Relaxed structures from a DFT study of an adatom of Cl on free-standing monolayer 1T-HfSe2

They can include metastable forms and reference structures, such as a clean host or a free molecule. Learned potentials proposed many of the starting structures, and made any amorphous part.

A slab (ClHf36Se72, charge +2, net moment 1 μB), relaxed in r2SCAN+rVV10:
109
Lattice="22.5286 0 0 -11.2643 19.5103 0 0 0 19" pbc="T T F"
Se 1.987 1.148 6.969
Se 16.792 1.148 6.964
Se 20.655 1.059 7.022
Se 0.018 4.347 7.028
Se 18.762 4.347 7.026
Se -1.874 7.593 7.037
Se -3.753 10.839 7.044
Se 0.003 10.839 7.044
Se 3.761 10.828 7.05
Se 9.39 13.968 6.96
Se -5.625 14.09 7.034
Se -1.875 14.093 7.043
Se 1.874 14.089 7.032
Se 5.633 14.073 7.019
Se 13.146 14.075 7.022
Se -7.49 17.353 7.025
Se 3.74 17.353 7.021
Se 7.534 17.358 7.016
Se 11.244 17.359 7.02
Se 5.664 1.101 7.058
Se 9.389 1.098 7.069
Se 13.114 1.101 7.054
Se 7.521 4.342 7.082
Se 11.257 4.342 7.08
Se 3.785 4.354 7.059
Se 14.994 4.354 7.055
Se 1.891 7.589 7.054
Se 5.644 7.581 7.069
Se 9.389 7.576 7.079
Se 13.134 7.582 7.067
Se 16.888 7.589 7.052
Se 7.51 10.806 7.051
Se 11.268 10.806 7.051
Se 15.018 10.83 7.05
Se -3.746 17.353 7.052
Se -0.005 17.353 7.05
Hf 0.172 0.099 8.443
Hf 18.606 0.098 8.438
Hf 9.389 16.064 8.435
Hf 5.625 16.254 8.547
Hf 3.819 0.001 8.606
Hf 7.529 0.001 8.626
Hf 11.25 0.001 8.623
Hf 14.96 0.001 8.601
Hf -1.875 3.264 8.555
Hf 1.91 3.306 8.608
Hf 5.65 3.262 8.64
Hf 9.389 3.257 8.649
Hf 13.128 3.262 8.636
Hf 16.868 3.306 8.603
Hf -3.747 6.515 8.592
Hf -0.003 6.516 8.593
Hf 3.765 6.519 8.627
Hf 7.516 6.502 8.649
Hf 11.263 6.502 8.647
Hf 15.014 6.519 8.624
Hf 5.626 9.742 8.622
Hf 9.389 9.738 8.633
Hf 13.153 9.742 8.622
Hf -5.624 9.759 8.606
Hf -1.875 9.761 8.604
Hf 1.874 9.759 8.607
Hf -7.495 13.007 8.588
Hf -3.748 13.006 8.602
Hf -0.002 13.006 8.602
Hf 3.745 13.007 8.586
Hf 7.481 12.954 8.597
Hf 11.297 12.954 8.598
Hf -5.622 16.25 8.59
Hf 1.873 16.25 8.587
Hf -9.375 16.254 8.552
Hf -1.875 16.253 8.605
Se 9.388 18.425 9.88
Se 0.005 2.142 10.104
Se 18.772 2.141 10.101
Se -1.876 5.402 10.142
Se -7.524 15.184 10.138
Se 3.774 15.185 10.135
Se 7.536 15.186 10.095
Se 11.241 15.185 10.097
Se -9.405 18.442 10.102
Se 5.655 18.442 10.097
Se 3.754 2.166 10.165
Se 7.512 2.162 10.197
Se 11.268 2.161 10.195
Se 15.025 2.166 10.161
Se 1.87 5.425 10.173
Se 5.629 5.424 10.197
Se 9.39 5.421 10.209
Se 13.15 5.424 10.195
Se 16.909 5.423 10.17
Se -3.749 8.669 10.162
Se -0.002 8.669 10.163
Se 3.749 8.679 10.183
Se 7.507 8.678 10.193
Se 11.272 8.677 10.193
Se 15.03 8.678 10.182
Se -5.632 11.931 10.16
Se -1.875 11.925 10.163
Se 1.882 11.931 10.159
Se 5.628 11.933 10.166
Se 9.389 11.929 10.157
Se 13.151 11.932 10.166
Se -3.758 15.174 10.16
Se 0.009 15.174 10.159
Se -5.631 18.416 10.171
Se -1.874 18.417 10.182
Se 1.883 18.416 10.168
Cl 9.378 18.415 12.04

A slab (ClHf36Se72, charge +2, net moment 1 μB), relaxed in r2SCAN+rVV10:
109
Lattice="22.5286 0 0 -11.2643 19.5103 0 0 0 19" pbc="T T F"
Se 3.748 10.827 7.541
Se 7.506 10.81 7.548
Se 1.858 14.111 7.542
Se 9.385 1.072 7.611
Se 13.18 1.082 7.646
Se 7.534 4.319 7.602
Se 11.307 4.316 7.613
Se 3.798 4.363 7.627
Se 1.84 7.538 7.63
Se 5.666 7.585 7.551
Se 9.409 7.567 7.575
Se 13.172 7.565 7.61
Se -0.037 10.841 7.555
Se 11.275 10.829 7.583
Se 15.014 10.845 7.601
Se -3.783 10.85 7.589
Se -5.663 14.123 7.615
Se -1.909 14.112 7.567
Se 5.627 14.104 7.56
Se 9.38 14.057 7.586
Se 13.133 14.123 7.648
Se -3.792 17.354 7.621
Se -0.011 17.358 7.587
Se 3.759 17.38 7.62
Se 5.575 1.059 7.691
Se 15.098 4.301 7.707
Se -1.926 7.577 7.652
Se 16.906 7.56 7.656
Se -7.564 17.39 7.737
Se 7.511 17.4 7.698
Se 16.967 1.095 7.779
Se 11.242 17.341 7.759
Se -0.065 4.259 7.939
Se 1.73 1.103 8.002
Se 18.969 4.223 7.987
Se 20.723 1.187 8.077
Hf 3.874 6.58 9.087
Hf 9.4 9.736 9.13
Hf 1.853 9.786 9.092
Hf 5.646 9.787 9.12
Hf -3.771 13.024 9.143
Hf -0.018 13.021 9.098
Hf 3.727 13.011 9.079
Hf 7.49 12.976 9.11
Hf -1.879 16.263 9.147
Hf 1.868 16.263 9.133
Hf 15.02 0.003 9.248
Hf 5.728 3.24 9.208
Hf 9.436 3.24 9.153
Hf 13.179 3.241 9.209
Hf 2.067 3.349 9.217
Hf 7.574 6.495 9.157
Hf 11.294 6.491 9.153
Hf 15.021 6.494 9.216
Hf -0.078 6.606 9.203
Hf 13.147 9.742 9.154
Hf 16.892 9.749 9.173
Hf -1.921 9.798 9.162
Hf 11.263 12.966 9.172
Hf 15.022 12.98 9.171
Hf 5.601 16.244 9.159
Hf 9.322 16.151 9.199
Hf -5.636 16.262 9.204
Hf -3.743 19.501 9.184
Hf 0.011 19.506 9.169
Hf 18.737 6.486 9.267
Hf 13.16 16.183 9.308
Hf 16.943 3.258 9.362
Hf -7.501 19.501 9.369
Hf 7.479 19.491 9.396
Hf 11.171 19.264 9.458
Hf -1.666 3.254 9.869
Se 7.562 2.168 10.75
Se 11.265 2.155 10.739
Se 9.404 5.416 10.717
Se 5.656 5.463 10.703
Se 3.744 8.677 10.671
Se 7.507 8.677 10.681
Se 11.258 8.665 10.704
Se 15.009 8.689 10.738
Se -0.003 8.773 10.723
Se -5.63 11.935 10.723
Se 1.867 11.932 10.656
Se 5.595 11.908 10.671
Se 9.356 11.891 10.69
Se 13.137 11.897 10.725
Se -1.876 11.961 10.696
Se 3.723 15.135 10.688
Se 7.441 15.077 10.728
Se -3.741 15.171 10.725
Se -0.005 15.163 10.686
Se -1.866 18.413 10.727
Se 1.852 18.39 10.742
Se 14.976 2.146 10.829
Se 3.876 2.217 10.825
Se 13.128 5.422 10.755
Se -3.771 8.749 10.757
Se -7.48 15.13 10.792
Se 11.228 15.087 10.771
Se 5.565 18.342 10.83
Se -5.576 18.407 10.814
Se 16.865 5.468 10.854
Se 1.878 5.68 10.908
Se 9.253 18.154 10.913
Se -9.358 18.343 10.925
Se 18.681 2.133 11.023
Se -1.915 5.667 10.951
Cl -0.628 1.384 11.431
Se 0.711 3.614 11.459

A slab (ClHf36Se72, charge +2, net moment 1 μB), relaxed in r2SCAN+rVV10:
109
Lattice="22.5286 0 0 -11.2643 19.5103 0 0 0 19" pbc="T T F"
Se -0.014 17.342 7.55
Se 5.678 1.106 7.624
Se 9.402 1.114 7.554
Se 13.111 1.095 7.553
Se 16.857 1.093 7.582
Se 15.009 4.35 7.581
Se 18.791 4.314 7.638
Se 7.506 4.366 7.602
Se 11.255 4.364 7.578
Se -1.868 7.549 7.61
Se 1.868 7.554 7.62
Se 5.619 7.595 7.614
Se 9.388 7.634 7.615
Se 13.133 7.623 7.609
Se 16.894 7.581 7.596
Se -3.76 10.81 7.588
Se 0.001 10.804 7.574
Se 3.76 10.824 7.595
Se -5.665 14.052 7.648
Se -1.893 14.057 7.561
Se 1.883 14.064 7.554
Se 5.661 14.074 7.627
Se -3.814 17.334 7.63
Se 3.758 17.329 7.567
Se 20.632 1.066 7.743
Se 0.011 4.268 7.724
Se 3.705 4.301 7.684
Se 7.522 10.873 7.65
Se 11.269 10.923 7.705
Se 14.997 10.859 7.652
Se 7.553 17.311 7.693
Se 9.426 14.143 7.776
Se -7.609 17.324 7.929
Se 1.821 0.946 7.988
Se 13.138 14.315 7.979
Se 11.385 17.351 8.063
Hf 14.98 -0.002 9.113
Hf 7.633 0.064 9.089
Hf 13.13 3.273 9.133
Hf -1.873 9.732 9.145
Hf 0.001 12.984 9.109
Hf 3.751 12.996 9.145
Hf -1.865 16.222 9.098
Hf 1.865 16.232 9.09
Hf 0.032 19.506 9.127
Hf 3.929 0.115 9.21
Hf 5.667 3.34 9.203
Hf 9.409 3.312 9.161
Hf 16.857 3.272 9.165
Hf -0.002 6.499 9.197
Hf 3.75 6.519 9.182
Hf 11.266 6.536 9.155
Hf 15.007 6.515 9.152
Hf 18.749 6.52 9.165
Hf 7.521 6.552 9.155
Hf 1.877 9.752 9.153
Hf 5.631 9.766 9.176
Hf 9.393 9.792 9.211
Hf 13.132 9.761 9.214
Hf 16.886 9.754 9.17
Hf -3.742 12.946 9.163
Hf -5.584 16.138 9.198
Hf 5.601 16.238 9.163
Hf 7.38 19.508 9.19
Hf 20.593 3.306 9.294
Hf 7.51 13.006 9.252
Hf 14.983 12.983 9.261
Hf 22.264 0.043 9.438
Hf 1.87 3.264 9.355
Hf 11.29 13.043 9.356
Hf 9.352 16.242 9.387
Hf -9.283 16.438 9.855
Se 7.553 2.167 10.703
Se 11.266 2.164 10.686
Se 14.977 2.159 10.691
Se 9.39 5.437 10.72
Se 13.132 5.418 10.705
Se 16.871 5.427 10.72
Se 5.654 5.463 10.748
Se -3.748 8.664 10.72
Se -0.001 8.68 10.726
Se 3.746 8.684 10.731
Se 7.497 8.677 10.743
Se 15.027 8.654 10.736
Se -1.849 11.902 10.701
Se 1.862 11.923 10.696
Se -3.674 15.119 10.724
Se -0.002 15.161 10.665
Se 3.705 15.169 10.698
Se -1.881 18.414 10.676
Se 1.845 18.405 10.679
Se 5.516 18.419 10.728
Se 3.85 2.249 10.816
Se 18.68 2.181 10.761
Se -1.905 5.464 10.783
Se 1.884 5.474 10.806
Se 11.259 8.659 10.756
Se -5.578 11.87 10.754
Se 5.588 11.918 10.75
Se 9.347 11.898 10.83
Se 13.166 11.873 10.849
Se 7.405 15.161 10.83
Se -0.062 2.233 10.909
Se -7.319 15.019 10.944
Se -5.408 18.295 10.904
Se 9.085 18.449 10.901
Se 11.187 15.114 11.014
Cl -10.378 18.278 11.412
Se -7.781 18.319 11.45

A slab (ClHf36Se72, charge +1), relaxed in r2SCAN+rVV10:
109
Lattice="22.5286 0 0 -11.2643 19.5103 0 0 0 19" pbc="T T F"
Se 1.988 1.144 6.963
Se 16.789 1.143 6.961
Se 20.653 1.053 7.019
Se 0.018 4.344 7.016
Se 18.758 4.344 7.015
Se -1.876 7.596 7.027
Se 1.892 7.591 7.048
Se 16.884 7.592 7.047
Se -3.755 10.842 7.047
Se 0.003 10.842 7.047
Se 9.388 13.965 6.974
Se -5.627 14.089 7.043
Se 1.874 14.088 7.043
Se 5.634 14.071 7.034
Se 13.141 14.071 7.035
Se -7.492 17.349 7.032
Se 3.738 17.349 7.031
Se 7.533 17.351 7.026
Se 11.242 17.352 7.028
Se 5.663 1.098 7.06
Se 9.388 1.096 7.074
Se 13.113 1.098 7.058
Se 7.521 4.342 7.085
Se 11.254 4.342 7.084
Se 3.786 4.353 7.054
Se 14.99 4.353 7.052
Se 5.646 7.584 7.072
Se 9.388 7.579 7.088
Se 13.129 7.584 7.072
Se 3.763 10.831 7.058
Se 7.511 10.808 7.066
Se 11.265 10.808 7.066
Se 15.013 10.831 7.058
Se -1.877 14.093 7.053
Se -3.747 17.351 7.061
Se -0.007 17.351 7.06
Hf 0.175 0.099 8.438
Hf 18.601 0.097 8.436
Hf 9.386 16.056 8.448
Hf -1.875 3.262 8.541
Hf 3.819 0 8.607
Hf 7.527 0.001 8.629
Hf 11.247 0.001 8.628
Hf 14.955 -0.001 8.605
Hf 1.91 3.306 8.597
Hf 5.65 3.262 8.638
Hf 13.127 3.262 8.636
Hf 16.868 3.306 8.595
Hf -3.748 6.514 8.578
Hf -0.005 6.515 8.579
Hf 3.764 6.518 8.621
Hf 15.012 6.518 8.619
Hf 5.624 9.739 8.63
Hf 9.388 9.737 8.647
Hf 13.151 9.74 8.629
Hf -5.626 9.758 8.605
Hf -1.877 9.76 8.6
Hf 1.873 9.758 8.605
Hf -7.496 13.006 8.597
Hf -3.75 13.004 8.609
Hf -0.004 13.004 8.609
Hf 3.742 13.005 8.597
Hf 7.477 12.952 8.614
Hf 11.298 12.953 8.615
Hf -5.624 16.248 8.598
Hf 1.869 16.247 8.596
Hf -9.376 16.254 8.559
Hf -1.877 16.253 8.614
Hf 5.621 16.253 8.558
Hf 9.389 3.257 8.652
Hf 7.515 6.502 8.652
Hf 11.261 6.502 8.651
Se 9.387 18.43 9.872
Se 0.002 2.144 10.093
Se 18.773 2.143 10.091
Se -1.877 5.401 10.126
Se -7.525 15.184 10.145
Se 3.771 15.184 10.144
Se 7.534 15.188 10.107
Se 11.241 15.187 10.107
Se -9.408 18.445 10.102
Se 5.655 18.445 10.1
Se 3.748 2.168 10.159
Se 7.509 2.163 10.197
Se 11.268 2.162 10.196
Se 15.027 2.168 10.157
Se 1.865 5.423 10.161
Se 5.624 5.423 10.194
Se 9.388 5.42 10.211
Se 13.152 5.422 10.193
Se 16.911 5.423 10.16
Se -3.749 8.663 10.154
Se -0.004 8.663 10.154
Se 3.745 8.674 10.182
Se 7.503 8.674 10.2
Se 11.273 8.674 10.2
Se 15.031 8.674 10.181
Se -5.633 11.925 10.164
Se -1.876 11.919 10.166
Se 1.88 11.925 10.164
Se 5.624 11.93 10.177
Se 9.388 11.928 10.17
Se 13.152 11.929 10.177
Se -3.76 15.173 10.167
Se 0.007 15.173 10.167
Se -5.634 18.418 10.174
Se -1.876 18.418 10.187
Se 1.882 18.418 10.173
Cl 9.381 18.441 12.039

A slab (ClHf36Se72, charge +1), relaxed in r2SCAN+rVV10:
109
Lattice="22.5286 0 0 -11.2643 19.5103 0 0 0 19" pbc="T T F"
Se 5.689 1.104 7.614
Se 9.417 1.112 7.561
Se 13.121 1.095 7.578
Se 16.859 1.095 7.608
Se 15.016 4.348 7.607
Se 7.519 4.361 7.599
Se 11.267 4.36 7.594
Se -1.868 7.545 7.615
Se 1.871 7.553 7.609
Se 5.629 7.594 7.603
Se 9.402 7.632 7.619
Se 13.143 7.621 7.627
Se 16.9 7.576 7.616
Se -3.76 10.809 7.598
Se 0.003 10.806 7.57
Se 3.767 10.829 7.589
Se -1.89 14.059 7.567
Se 1.89 14.07 7.56
Se 5.67 14.08 7.637
Se -3.807 17.331 7.635
Se -0.004 17.344 7.565
Se 3.766 17.333 7.59
Se 0.009 4.263 7.723
Se 3.713 4.297 7.671
Se 18.794 4.308 7.658
Se 7.535 10.877 7.651
Se 11.281 10.922 7.716
Se 15.005 10.855 7.669
Se -5.662 14.048 7.657
Se 7.557 17.315 7.712
Se 20.631 1.064 7.755
Se 9.436 14.145 7.785
Se -7.6 17.321 7.933
Se 1.825 0.945 7.979
Se 13.147 14.307 7.988
Se 11.394 17.348 8.073
Hf 7.645 0.065 9.085
Hf 7.528 6.554 9.146
Hf -1.866 9.729 9.144
Hf 1.884 9.752 9.141
Hf 0.008 12.983 9.108
Hf 3.759 12.996 9.145
Hf -1.858 16.219 9.106
Hf 1.872 16.231 9.105
Hf 0.042 19.503 9.146
Hf 3.722 19.508 9.14
Hf 3.936 0.121 9.195
Hf 5.675 3.343 9.193
Hf 9.418 3.312 9.168
Hf 13.138 3.272 9.158
Hf 16.864 3.269 9.194
Hf 0.005 6.497 9.192
Hf 3.756 6.519 9.165
Hf 11.275 6.535 9.167
Hf 15.015 6.511 9.175
Hf 18.754 6.521 9.18
Hf 5.639 9.766 9.165
Hf 9.401 9.793 9.214
Hf 13.14 9.757 9.23
Hf 16.892 9.754 9.188
Hf -3.734 12.942 9.172
Hf -5.577 16.134 9.201
Hf 5.607 16.237 9.181
Hf 7.383 19.505 9.211
Hf 1.878 3.264 9.341
Hf 20.597 3.307 9.306
Hf 7.517 13.006 9.258
Hf 14.987 12.982 9.277
Hf 22.266 0.043 9.439
Hf 11.3 13.042 9.366
Hf 9.36 16.239 9.396
Hf -9.275 16.44 9.857
Se 7.552 2.163 10.699
Se 11.265 2.163 10.7
Se 14.982 2.157 10.716
Se 9.388 5.435 10.721
Se 13.134 5.418 10.723
Se 16.88 5.429 10.74
Se 5.656 5.46 10.735
Se -3.732 8.661 10.729
Se 0.011 8.676 10.717
Se 3.753 8.678 10.715
Se 7.498 8.671 10.735
Se -1.839 11.898 10.701
Se 1.869 11.915 10.69
Se 5.594 11.91 10.746
Se -3.668 15.119 10.729
Se 0.003 15.154 10.671
Se 3.711 15.159 10.707
Se -1.881 18.413 10.681
Se 1.848 18.398 10.698
Se 5.524 18.413 10.749
Se 3.857 2.243 10.804
Se 18.693 2.179 10.78
Se -1.886 5.461 10.789
Se 1.896 5.47 10.793
Se 11.26 8.656 10.764
Se 15.034 8.654 10.752
Se -5.566 11.867 10.765
Se 9.352 11.892 10.834
Se 7.416 15.155 10.84
Se -0.041 2.226 10.909
Se 13.17 11.871 10.862
Se -7.311 15.018 10.949
Se -5.405 18.297 10.899
Se 9.097 18.447 10.911
Se 11.197 15.112 11.023
Cl -10.372 18.277 11.416
Se -7.775 18.322 11.44

A slab (ClHf36Se72, net moment 1 μB), relaxed in r2SCAN+rVV10:
109
Lattice="22.5286 0 0 -11.2643 19.5103 0 0 0 19" pbc="T T F"
Se 1.909 1.103 6.766
Se 5.641 1.088 6.804
Se 9.39 1.087 6.811
Se 13.137 1.088 6.807
Se 16.867 1.104 6.767
Se 20.653 1.099 6.765
Se 0.007 4.345 6.793
Se 3.762 4.342 6.804
Se 7.514 4.338 6.813
Se 11.264 4.338 6.814
Se 15.015 4.341 6.807
Se 18.769 4.345 6.795
Se -1.876 7.593 6.807
Se 1.881 7.591 6.809
Se 5.636 7.588 6.811
Se 9.389 7.586 6.813
Se 13.142 7.587 6.811
Se 16.896 7.59 6.81
Se -3.753 10.84 6.812
Se 0.001 10.841 6.813
Se 3.756 10.837 6.809
Se 7.511 10.833 6.806
Se 11.267 10.833 6.805
Se 15.022 10.837 6.808
Se -5.626 14.089 6.804
Se -1.875 14.091 6.812
Se 1.876 14.09 6.807
Se 5.629 14.083 6.795
Se 9.389 14.057 6.765
Se 13.147 14.082 6.792
Se -7.498 17.344 6.791
Se -3.749 17.345 6.808
Se -0.001 17.345 6.81
Se 3.747 17.345 6.795
Se 7.498 17.337 6.764
Se 11.278 17.338 6.764
Hf 0.036 0.021 8.284
Hf 18.74 0.021 8.282
Hf -1.874 3.253 8.341
Hf 9.388 16.217 8.28
Hf -9.385 16.259 8.338
Hf 5.633 16.26 8.343
Hf 3.762 -0.002 8.355
Hf 7.512 0.001 8.365
Hf 11.264 0.002 8.368
Hf 1.88 3.259 8.355
Hf 5.635 3.253 8.365
Hf 9.39 3.254 8.372
Hf 13.144 3.254 8.368
Hf 16.899 3.258 8.36
Hf -3.752 6.504 8.361
Hf 0.001 6.505 8.36
Hf 3.757 6.505 8.366
Hf 7.512 6.504 8.372
Hf 11.266 6.505 8.372
Hf 15.021 6.505 8.368
Hf -5.63 9.756 8.368
Hf -1.876 9.756 8.369
Hf 1.879 9.757 8.368
Hf 5.633 9.754 8.366
Hf 9.39 9.756 8.367
Hf 13.144 9.755 8.366
Hf -7.506 13.009 8.358
Hf -3.753 13.008 8.369
Hf 0 13.007 8.37
Hf 3.755 13.009 8.36
Hf 7.503 13.003 8.358
Hf 11.272 13.004 8.358
Hf -5.631 16.258 8.358
Hf -1.876 16.26 8.368
Hf 1.879 16.258 8.361
Hf 3.749 19.508 8.359
Se 9.388 18.427 9.794
Se -0.002 2.15 9.887
Se 18.78 2.148 9.888
Se 3.751 2.166 9.911
Se 7.509 2.168 9.924
Se 11.267 2.168 9.926
Se 15.026 2.166 9.915
Se -1.875 5.41 9.911
Se 1.876 5.416 9.917
Se 5.632 5.419 9.924
Se 9.389 5.421 9.929
Se 13.145 5.42 9.926
Se 16.901 5.417 9.92
Se -3.753 8.67 9.923
Se 0.002 8.669 9.923
Se 3.757 8.672 9.924
Se 7.511 8.674 9.925
Se 11.267 8.675 9.925
Se 15.02 8.673 9.925
Se -5.634 11.926 9.922
Se -1.876 11.924 9.926
Se 1.882 11.926 9.923
Se 5.637 11.929 9.919
Se 9.389 11.93 9.913
Se 13.142 11.929 9.917
Se -7.516 15.181 9.908
Se -3.757 15.178 9.921
Se 0.004 15.178 9.923
Se 3.765 15.181 9.912
Se 7.528 15.189 9.887
Se 11.251 15.19 9.886
Se -9.403 18.433 9.886
Se -5.636 18.427 9.916
Se -1.876 18.428 9.925
Se 1.884 18.427 9.92
Se 5.654 18.435 9.888
Cl 9.356 18.422 12.236

A slab (ClHf36Se72, net moment 1 μB), relaxed in r2SCAN+rVV10:
109
Lattice="22.5286 0 0 -11.2643 19.5103 0 0 0 19" pbc="T T F"
Se 9.37 1.08 6.908
Se 13.163 1.079 6.908
Se 7.47 4.314 6.935
Se 11.265 4.33 6.889
Se 15.06 4.315 6.934
Se -1.863 7.562 6.937
Se 1.865 7.563 6.936
Se 5.618 7.576 6.908
Se 9.382 7.592 6.889
Se 13.149 7.593 6.889
Se 16.913 7.577 6.908
Se -3.752 10.841 6.883
Se 0.001 10.833 6.878
Se 3.755 10.843 6.883
Se 7.515 10.862 6.907
Se 11.266 10.887 6.933
Se 15.017 10.86 6.908
Se -5.647 14.118 6.935
Se -1.883 14.097 6.878
Se 1.887 14.098 6.878
Se 5.651 14.12 6.938
Se -3.783 17.347 6.935
Se 0.003 17.343 6.883
Se 3.789 17.346 6.938
Se 5.566 1.066 7.04
Se 16.966 1.065 7.039
Se 3.704 4.289 7.04
Se 18.826 4.291 7.038
Se 9.404 14.163 7.038
Se 13.128 14.16 7.036
Se 0.002 4.286 7.089
Se -7.552 17.371 7.088
Se 7.556 17.371 7.091
Se 1.682 0.972 7.505
Se 20.854 0.97 7.506
Se 11.266 17.576 7.505
Hf 11.265 0.002 8.441
Hf 11.267 6.506 8.437
Hf -5.63 9.757 8.442
Hf -1.876 9.758 8.448
Hf 1.881 9.758 8.448
Hf 5.633 9.757 8.441
Hf -3.753 13.008 8.447
Hf 0.003 13.01 8.423
Hf 3.758 13.009 8.448
Hf -1.875 16.262 8.447
Hf 1.88 16.262 8.448
Hf 15.025 -0.002 8.503
Hf 9.388 3.252 8.454
Hf 13.145 3.252 8.453
Hf -3.746 6.504 8.504
Hf 0.002 6.505 8.546
Hf 3.75 6.504 8.503
Hf 7.509 6.505 8.453
Hf 15.024 6.505 8.453
Hf 9.388 9.76 8.452
Hf 13.145 9.76 8.452
Hf -7.506 13.015 8.502
Hf 7.51 13.015 8.503
Hf -5.631 16.261 8.544
Hf 5.636 16.262 8.549
Hf -3.758 19.508 8.502
Hf 5.631 3.252 8.574
Hf 16.903 3.251 8.571
Hf 11.267 13.013 8.569
Hf 3.76 0 8.719
Hf 18.773 0.001 8.719
Hf -1.876 3.257 8.715
Hf 1.879 3.258 8.72
Hf -9.382 16.258 8.713
Hf 9.386 16.258 8.719
Hf 0.005 0.004 9.694
Se 11.266 2.167 10.006
Se 9.398 5.427 10.003
Se 13.134 5.427 10.003
Se -3.757 8.711 10.02
Se 0.002 8.731 10.034
Se 3.762 8.711 10.019
Se 7.509 8.675 10.006
Se 11.266 8.663 10.002
Se 15.023 8.675 10.007
Se -5.6 11.904 10.019
Se -1.864 11.932 9.995
Se 1.868 11.932 9.995
Se 5.606 11.903 10.019
Se -3.703 15.149 10.033
Se 3.708 15.149 10.035
Se 0.002 15.164 9.995
Se -1.84 18.414 10.019
Se 1.846 18.415 10.019
Se 7.561 2.17 10.063
Se 14.972 2.172 10.062
Se 5.659 5.464 10.063
Se 16.873 5.464 10.062
Se -1.905 5.552 10.147
Se 1.909 5.553 10.148
Se 9.366 11.882 10.061
Se 13.168 11.882 10.061
Se -7.409 15.086 10.146
Se 7.417 15.087 10.149
Se -5.502 18.388 10.147
Se 5.509 18.391 10.149
Se 3.84 2.217 10.237
Se 18.692 2.221 10.233
Se 11.269 15.079 10.232
Se 0 2.593 10.426
Se -9.019 18.215 10.424
Se 9.029 18.221 10.426
Cl 0.011 0.006 12.122

A slab (ClHf36Se72, net moment 1 μB), relaxed in r2SCAN+rVV10:
109
Lattice="22.5286 0 0 -11.2643 19.5103 0 0 0 19" pbc="T T F"
Se 9.378 1.077 6.912
Se 13.167 1.076 6.915
Se 7.478 4.312 6.939
Se 11.271 4.327 6.898
Se 15.063 4.311 6.941
Se -1.859 7.558 6.94
Se 1.869 7.559 6.94
Se 5.624 7.573 6.913
Se 9.387 7.588 6.897
Se 13.153 7.587 6.897
Se 16.917 7.571 6.913
Se -3.747 10.835 6.887
Se 0.006 10.828 6.885
Se 3.759 10.838 6.89
Se 7.519 10.855 6.913
Se 11.269 10.879 6.937
Se 15.021 10.852 6.91
Se -5.64 14.11 6.933
Se -1.876 14.091 6.882
Se 1.891 14.093 6.885
Se 5.653 14.113 6.94
Se -3.775 17.342 6.934
Se 0.008 17.339 6.888
Se 3.79 17.342 6.941
Se 5.577 1.064 7.032
Se 16.967 1.062 7.04
Se 3.712 4.289 7.035
Se 18.829 4.287 7.04
Se 9.407 14.153 7.035
Se 13.132 14.15 7.031
Se 0.004 4.285 7.084
Se -7.546 17.364 7.076
Se 7.555 17.366 7.084
Se 1.683 0.968 7.492
Se 20.858 0.965 7.501
Se 11.269 17.571 7.492
Hf 11.271 6.501 8.445
Hf -5.626 9.753 8.446
Hf 5.638 9.753 8.448
Hf -3.748 13.002 8.449
Hf 0.008 13.003 8.429
Hf 0.006 19.508 8.448
Hf 9.392 3.247 8.46
Hf 13.15 3.247 8.461
Hf -3.743 6.499 8.508
Hf 0.006 6.498 8.547
Hf 3.754 6.499 8.505
Hf 7.513 6.501 8.461
Hf 15.028 6.5 8.46
Hf -1.871 9.751 8.453
Hf 1.885 9.751 8.455
Hf 9.392 9.755 8.46
Hf 13.149 9.755 8.459
Hf -7.502 13.011 8.499
Hf 3.763 13.003 8.455
Hf 7.514 13.011 8.505
Hf -5.624 16.255 8.538
Hf -1.869 16.256 8.45
Hf 1.885 16.256 8.454
Hf 5.64 16.257 8.548
Hf -3.754 19.503 8.501
Hf 3.765 19.503 8.509
Hf 5.634 3.247 8.571
Hf 16.908 3.246 8.575
Hf 11.27 13.009 8.569
Hf -1.871 3.253 8.713
Hf 1.883 3.251 8.709
Hf -9.378 16.255 8.702
Hf 9.391 16.255 8.708
Hf -7.501 19.505 8.702
Hf 7.513 19.506 8.714
Hf -11.255 19.506 9.688
Se 11.27 2.162 10.014
Se 9.402 5.421 10.011
Se 13.14 5.422 10.012
Se -3.753 8.704 10.024
Se 0.006 8.722 10.039
Se 3.766 8.703 10.025
Se 7.513 8.67 10.013
Se 11.271 8.66 10.01
Se 15.028 8.671 10.012
Se -5.597 11.9 10.02
Se -1.862 11.927 10
Se 1.873 11.927 10.002
Se 5.611 11.899 10.025
Se -3.703 15.145 10.033
Se 3.714 15.145 10.039
Se 0.005 15.16 10.001
Se -1.839 18.409 10.022
Se 1.852 18.41 10.026
Se 7.562 2.163 10.064
Se 14.978 2.166 10.068
Se -1.899 5.541 10.149
Se 1.914 5.54 10.146
Se 5.662 5.455 10.065
Se 16.879 5.458 10.067
Se 9.372 11.881 10.065
Se 13.173 11.881 10.062
Se -7.408 15.084 10.138
Se 7.424 15.084 10.146
Se -5.502 18.384 10.139
Se 5.517 18.386 10.15
Se 3.842 2.208 10.226
Se 18.699 2.212 10.233
Se 11.273 15.08 10.226
Se 0.008 2.582 10.418
Se -9.012 18.211 10.411
Se 9.034 18.213 10.417
Cl -11.25 19.503 12.118
